Relaxed surfaces of SrRu2As2 (I4/mmm)

Miller indices refer to the conventional cell with roughly a = 4.2 Å, c = 11.2 Å. A slab's termination, or an adsorbate's site, needn't be the most stable one. Unless it was free, the lattice is the bulk crystal's, which may come from another functional.

A (103) slab (12 As, 12 Ru and 6 Sr atoms), relaxed in r2SCAN:
30
Lattice="4.1653 0 0 -2.0827 8.4785 0 0 0 30.8862" pbc="T T F"
Ru 2.083 2.012 7.963
As 0 8.109 8.217
As 0 2.912 8.493
Sr 2.083 5.561 8.558
Ru 0 0.504 9.181
Ru 0 7.349 10.526
As 0 4.968 11.011
Sr 2.083 2.348 11.183
As 2.083 8.165 11.435
Ru 2.083 5.788 11.902
Ru 0 4.276 13.325
As 0 1.925 13.84
Sr 0 7.757 14.029
As 2.083 5.107 14.218
Ru 2.083 2.75 14.748
Ru 0 1.199 16.138
As 2.083 7.32 16.668
Sr 0 4.67 16.858
As 2.083 2.024 17.047
Ru 0 8.151 17.561
Ru 2.083 6.64 18.984
As 2.083 4.262 19.451
Sr 0 1.601 19.703
As 0 7.459 19.875
Ru 0 5.078 20.36
Ru 2.083 3.445 21.705
Sr 2.083 6.866 22.328
As 2.083 1.037 22.393
As 0 4.319 22.669
Ru 0 1.937 22.923

A (112) slab (12 As, 12 Ru and 6 Sr atoms), relaxed in r2SCAN:
30
Lattice="5.8906 0 0 0 6.4438 0 0 0 30.002" pbc="T T F"
As 0 3.572 7.765
Sr 2.945 5.17 8.349
Ru 1.563 2.01 8.63
Ru 4.327 2.01 8.63
As 0 0.208 9.127
As 2.945 2.357 10.525
Ru 1.461 0.504 11.044
Ru 4.43 0.504 11.044
Sr 0 3.765 11.054
As 2.945 5.219 11.808
As 0 0.921 12.922
Sr 2.945 2.408 13.727
Ru 1.479 5.617 13.684
Ru 4.412 5.617 13.684
As 0 3.868 14.447
As 2.945 6.04 15.555
Sr 0 1.055 16.275
Ru 1.467 4.291 16.318
Ru 4.424 4.291 16.318
As 2.945 2.543 17.08
As 0 4.689 18.194
Sr 2.945 6.142 18.948
Ru 1.484 2.96 18.958
Ru 4.406 2.96 18.958
As 0 1.107 19.477
As 2.945 3.256 20.875
Ru 1.382 1.454 21.373
Ru 4.509 1.454 21.373
Sr 0 4.738 21.653
As 2.945 6.336 22.237

A (101) slab (8 As, 8 Ru and 4 Sr atoms), relaxed in r2SCAN:
20
Lattice="4.1653 0 0 -2.0827 6.098 0 0 0 29.9358" pbc="T T F"
As 2.083 0.954 7.693
Ru 0 1.961 8.243
Sr 2.083 4.767 8.962
Ru 2.083 1.301 10.088
As 0 2.473 10.542
As 0 5.532 11.605
Ru 0 0.577 12.035
Sr 2.083 3.28 13.009
Ru 0 5.943 13.99
As 0 0.997 14.409
As 0 4.086 15.527
Ru 2.083 5.238 15.946
Sr 2.083 1.803 16.927
Ru 0 4.506 17.901
As 2.083 5.649 18.33
As 0 2.61 19.394
Ru 2.083 3.782 19.848
Sr 2.083 0.316 20.974
Ru 0 3.122 21.693
As 2.083 4.129 22.243

A (105) slab (24 As, 24 Ru and 12 Sr atoms), relaxed in r2SCAN:
60
Lattice="8.3306 0 0 -2.0827 11.8863 0 0 0 27.4505" pbc="T T F"
Sr 0.001 0.418 8.01
As 6.218 2.712 8.246
As 2.112 2.715 8.251
Ru 2.098 5.074 8.603
Ru 6.232 5.073 8.595
As -0.001 5.832 9.177
Ru -0.001 3.323 9.368
Ru 4.166 3.28 9.407
As 4.166 5.748 9.408
Sr 2.08 8.288 9.837
Sr 6.25 8.253 9.887
As 0.001 10.791 9.965
As 4.164 10.789 9.956
Ru 2.087 1.355 10.244
Ru 6.243 1.354 10.241
Ru 2.084 11.37 11.09
Ru 6.246 11.374 11.116
As -0.002 1.905 11.331
As 4.166 1.878 11.35
Sr 2.069 4.558 11.758
Sr 6.261 4.554 11.758
As -0.002 7.159 12.126
Ru -0.007 9.588 12.122
Ru 4.172 9.573 12.106
As 4.167 7.151 12.151
Ru 2.083 7.769 13.174
Ru 6.248 7.768 13.191
As 2.087 10.186 13.167
As 6.243 10.177 13.187
Sr 2.07 0.941 13.725
Sr 6.26 0.937 13.725
As 0.005 3.587 14.264
As 4.161 3.578 14.283
Ru 0 5.996 14.259
Ru 4.165 5.995 14.276
Ru 2.076 4.191 15.345
Ru 6.255 4.176 15.328
As 2.081 6.613 15.299
As 6.25 6.605 15.324
Sr -0.013 9.211 15.692
Sr 4.179 9.206 15.693
As 4.164 0 16.1
As 6.25 11.859 16.12
Ru 0.002 2.39 16.335
Ru 4.164 2.395 16.36
Ru 2.087 0.524 17.209
Ru 6.243 0.523 17.207
As 2.084 2.975 17.495
As 6.247 2.973 17.486
Sr -0.002 5.511 17.563
Sr 4.168 5.476 17.614
As 2.082 8.016 18.042
Ru 2.082 10.484 18.043
Ru 6.249 10.442 18.083
As 6.249 7.932 18.273
Ru 4.15 8.69 18.848
Ru 0.016 8.691 18.856
As 4.136 11.049 19.2
As 0.03 11.052 19.204
Sr -0.001 1.46 19.441

A (307) slab (20 As, 20 Ru and 10 Sr atoms), relaxed in r2SCAN:
50
Lattice="4.1653 0 0 -2.0827 22.5426 0 0 0 25.9804" pbc="T T F"
As 0 5.67 7.777
Ru 0 22.157 8.204
Sr 2.083 3.206 8.417
As 0 0.562 8.621
Ru 2.083 6.456 8.651
As 0 19.815 8.718
Ru 2.083 13.768 9.276
Sr 2.083 17.343 9.331
Ru 2.083 20.801 9.58
As 0 14.707 9.685
As 2.083 11.433 9.83
Ru 0 5.215 10.162
Sr 0 8.855 10.273
Ru 0 12.396 10.664
As 0 2.937 10.97
As 2.083 6.165 10.983
Ru 0 19.342 11.098
Sr 2.083 0.339 11.388
Ru 2.083 3.881 11.755
As 0 17.034 11.845
As 2.083 20.262 11.915
Ru 2.083 10.95 12.21
Sr 2.083 14.45 12.387
Ru 2.083 17.957 12.629
As 2.083 8.651 12.973
As 0 11.859 13.007
Ru 0 2.554 13.351
Sr 0 6.06 13.594
Ru 0 9.561 13.77
As 0 0.248 14.065
As 2.083 3.477 14.135
Ru 0 16.629 14.226
Sr 0 20.171 14.592
Ru 2.083 1.168 14.882
As 0 14.345 14.997
As 2.083 17.574 15.011
Ru 2.083 8.114 15.316
Sr 2.083 11.655 15.708
Ru 2.083 15.296 15.819
As 0 9.077 16.15
As 2.083 5.803 16.296
Ru 2.083 22.252 16.4
Sr 0 3.168 16.649
Ru 0 6.743 16.704
As 2.083 0.695 17.262
Ru 0 14.055 17.33
As 2.083 19.948 17.359
Sr 0 17.304 17.563
Ru 0 20.896 17.777
As 2.083 14.841 18.204

A (102) slab (14 As, 14 Ru and 7 Sr atoms), relaxed in r2SCAN:
35
Lattice="4.1653 0 0 0 14.1701 0 0 0 26.9436" pbc="T T F"
As 0 6.026 7.773
Ru 2.083 0.047 8.643
Sr 2.083 3.605 8.603
Ru 2.083 6.867 8.581
As 0 1.016 8.994
As 2.083 11.925 9.328
Sr 0 9.39 9.922
Ru 0 12.951 10.107
Ru 0 5.736 10.186
As 2.083 6.739 10.931
As 0 3.516 11.165
Ru 2.083 11.608 11.732
Sr 2.083 0.965 11.782
Ru 2.083 4.515 11.876
As 0 12.59 12.475
As 2.083 9.386 12.659
Ru 0 10.353 13.378
Sr 0 6.824 13.472
Ru 0 3.295 13.566
As 2.083 4.261 14.284
As 0 1.057 14.468
Ru 2.083 9.132 15.067
Ru 2.083 2.039 15.211
Sr 2.083 12.682 15.161
As 0 10.131 15.779
As 2.083 6.908 16.013
Ru 0 0.696 16.837
Ru 0 7.912 16.758
Sr 0 4.258 17.022
As 2.083 1.723 17.616
As 0 12.631 17.949
Sr 2.083 10.043 18.341
Ru 2.083 13.6 18.301
Ru 2.083 6.781 18.363
As 0 7.622 19.17

A (215) slab (16 As, 16 Ru and 8 Sr atoms), relaxed in r2SCAN:
40
Lattice="8.7306 0 0 -3.7624 7.8783 0 0 0 26.2428" pbc="T T F"
As 5.71 1.017 7.843
Ru 3.552 0.162 7.982
Sr 2.177 5.484 8.162
As 2.147 2.076 8.347
Ru 4.45 2.86 8.685
As -1.154 6.133 8.979
Ru 5.375 5.261 9.282
Sr -0.912 2.753 9.492
Ru 1.438 0.217 9.85
As 4.138 7.312 9.801
Ru 2.367 2.924 10.594
Sr 4.742 0.309 10.939
As 4.667 3.634 10.908
As 1.054 4.846 11.257
Ru 3.346 5.611 11.318
Ru 8.136 0.372 12.024
As 1.693 1.137 12.066
Sr -1.962 5.69 12.312
As 6.855 2.281 12.714
Ru 0.391 3.063 12.75
Ru 1.384 5.728 13.493
As 3.65 6.509 13.528
Sr 3.737 3.1 13.931
Ru 6.132 0.54 14.219
As 0.083 7.654 14.177
Ru 7.16 3.18 14.925
As 0.721 3.944 14.986
Sr 0.795 0.603 15.303
As 5.839 5.157 15.335
Ru -0.592 5.867 15.648
Ru 4.1 0.695 16.393
As 6.367 1.479 16.442
Sr 2.687 6.038 16.751
Ru 5.131 3.53 16.96
As 2.93 2.658 17.264
Ru -2.675 5.93 17.558
As -0.372 6.715 17.896
Sr -0.402 3.307 18.08
Ru 1.986 0.75 18.261
As 4.795 7.774 18.4

A (116) slab (14 As, 14 Ru and 7 Sr atoms), relaxed in r2SCAN:
35
Lattice="5.8906 0 0 0 10.532 0 0 0 25.4622" pbc="T T F"
As 0 4.171 7.701
Sr 0 0.875 8.094
Ru 1.568 5.993 8.219
Ru 4.323 5.993 8.219
As 0 7.802 8.226
As 2.945 1.499 9.134
Ru 1.471 3.434 9.484
Ru 4.42 3.434 9.484
Sr 2.945 8.686 9.612
As 2.945 5.284 10.01
As 0 9.536 10.861
Ru 1.481 0.909 11.011
Ru 4.41 0.909 11.011
Sr 0 6.202 11.148
As 0 2.802 11.292
As 2.945 7.148 12.618
Sr 2.945 3.767 12.731
Ru 1.46 9.033 12.731
Ru 4.431 9.033 12.731
As 2.945 0.385 12.844
As 0 4.732 14.17
Sr 0 1.331 14.314
Ru 1.481 6.625 14.451
Ru 4.41 6.625 14.451
As 0 8.529 14.601
As 2.945 2.249 15.452
Sr 2.945 9.38 15.85
Ru 1.471 4.099 15.978
Ru 4.42 4.099 15.978
As 2.945 6.034 16.328
Ru 1.568 1.541 17.243
Ru 4.323 1.541 17.243
As 0 10.263 17.237
Sr 0 6.659 17.368
As 0 3.363 17.762

A (305) slab (18 As, 18 Ru and 9 Sr atoms), relaxed in r2SCAN:
45
Lattice="4.1653 0 0 -2.0827 20.1014 0 0 0 26.7594" pbc="T T F"
As 0 6.359 7.751
Ru 2.083 7.269 8.482
Sr 2.083 4.013 8.769
As 2.083 12.405 8.866
Ru 2.083 0.47 9.179
As 0 1.466 9.423
Ru 0 13.287 9.6
Sr 0 9.913 9.677
As 0 18.365 10.096
Ru 0 6.272 10.175
As 2.083 7.338 10.838
Ru 2.083 19.453 10.77
Sr 2.082 15.886 10.894
As 0 4.138 11.314
Ru 2.083 12.282 11.279
Ru 2.083 5.194 11.945
As 0 13.346 11.957
Sr 2.083 1.657 12.18
As 2.082 10.154 12.397
Ru 0 18.271 12.515
Ru 0 11.193 13.036
As 2.083 19.29 13.168
Sr 0 7.647 13.38
As 0 16.105 13.592
Ru 0 4.101 13.723
Ru 2.082 17.124 14.244
As 2.083 5.139 14.363
Sr 2.083 13.637 14.579
As 0 1.948 14.803
Ru 2.083 10.099 14.815
As 0 11.156 15.446
Ru 2.083 3.011 15.48
As 2.082 7.956 15.922
Sr 0 19.51 15.866
Ru 0 15.942 15.989
Ru 0 9.022 16.584
As 2.083 17.03 16.663
Sr 0 5.381 17.083
Ru 0 2.007 17.16
As 0 13.828 17.336
Ru 2.083 14.824 17.581
As 2.083 2.889 17.893
Sr 2.083 11.281 17.991
Ru 2.083 8.025 18.277
As 0 8.935 19.008

A (217) slab (36 As, 36 Ru and 18 Sr atoms), relaxed in r2SCAN:
90
Lattice="9.3139 0 0 1.8628 17.3615 0 0 0 26.4689" pbc="T T F"
Sr 1.915 17.16 7.925
Ru 7.594 13.356 8.288
As 8.448 15.592 8.293
As 8.618 3.107 8.37
Ru 6.724 4.517 8.396
As 7.598 6.738 8.387
As 9.46 11.975 8.378
Ru 9.492 5.295 8.942
Ru 10.356 14.127 8.886
Sr 6.732 9.96 9.007
Sr 5.651 1.355 9.058
As 4.553 4.642 9.189
As 5.499 13.297 9.367
Ru 3.582 14.741 9.368
As 4.66 16.999 9.434
Ru 2.648 5.998 9.456
As 3.686 8.265 9.46
Ru 5.588 6.767 9.811
Ru 6.512 15.466 9.827
Sr 2.758 11.403 10.15
Sr 1.884 2.776 10.257
Ru 8.407 7.463 10.517
Ru 9.315 16.213 10.469
As 8.394 1.06 10.785
As 9.345 9.682 10.81
As 1.854 14.725 11.027
As 0.916 5.984 11.097
Ru 1.894 8.194 11.093
Ru 2.821 16.93 11.052
Sr 7.451 4.228 11.378
Sr 8.365 12.908 11.376
Ru 3.727 0.266 11.618
Ru 4.665 8.95 11.591
As 4.675 2.472 11.976
As 6.483 7.418 11.963
As 5.617 11.144 11.966
As 7.421 16.106 11.968
Ru 6.521 0.944 12.288
Ru 7.455 9.611 12.303
Sr 3.792 5.612 12.526
Sr 4.706 14.262 12.526
Ru 9.306 1.579 12.955
Ru 10.238 10.237 12.99
As 1.901 0.138 13.177
As 2.86 8.817 13.198
As 0.893 3.773 13.292
As 1.797 12.455 13.271
Ru 2.802 2.332 13.514
Ru 3.733 11.036 13.479
Sr 9.265 7.01 13.943
Sr 10.179 15.661 13.943
Ru 5.587 2.967 14.18
Ru 6.516 11.661 14.166
As 7.433 1.439 14.493
As 6.549 5.167 14.501
As 8.354 10.128 14.503
As 7.488 13.854 14.506
Ru 8.381 3.645 14.851
Ru 9.305 12.323 14.877
Sr 5.606 8.365 15.093
Sr 6.52 17.045 15.091
Ru 1.836 4.343 15.417
As 2.803 6.548 15.442
Ru 2.763 13.078 15.376
As 3.741 15.288 15.372
As 3.714 2.851 15.684
As 4.626 11.59 15.659
Ru 4.656 5.06 16
Ru 5.564 13.809 15.952
Sr 0.91 1.135 16.212
Sr 1.899 9.869 16.319
Ru 7.459 5.806 16.642
Ru 8.382 14.505 16.658
As 9.311 4.273 17.035
As 10.285 13.007 17.009
Ru 2.009 15.274 17.013
Ru 1.075 6.531 17.101
As 8.472 7.975 17.101
As 9.418 16.63 17.28
Sr 6.457 2.556 17.411
Sr 7.239 11.312 17.462
Ru 4.479 15.977 17.527
Ru 3.615 7.145 17.583
As 3.49 0.804 18.099
As 4.511 9.297 18.091
As 6.373 14.534 18.081
Ru 7.247 16.755 18.073
As 5.523 5.681 18.176
Ru 6.377 7.917 18.18
Sr 2.742 4.112 18.544
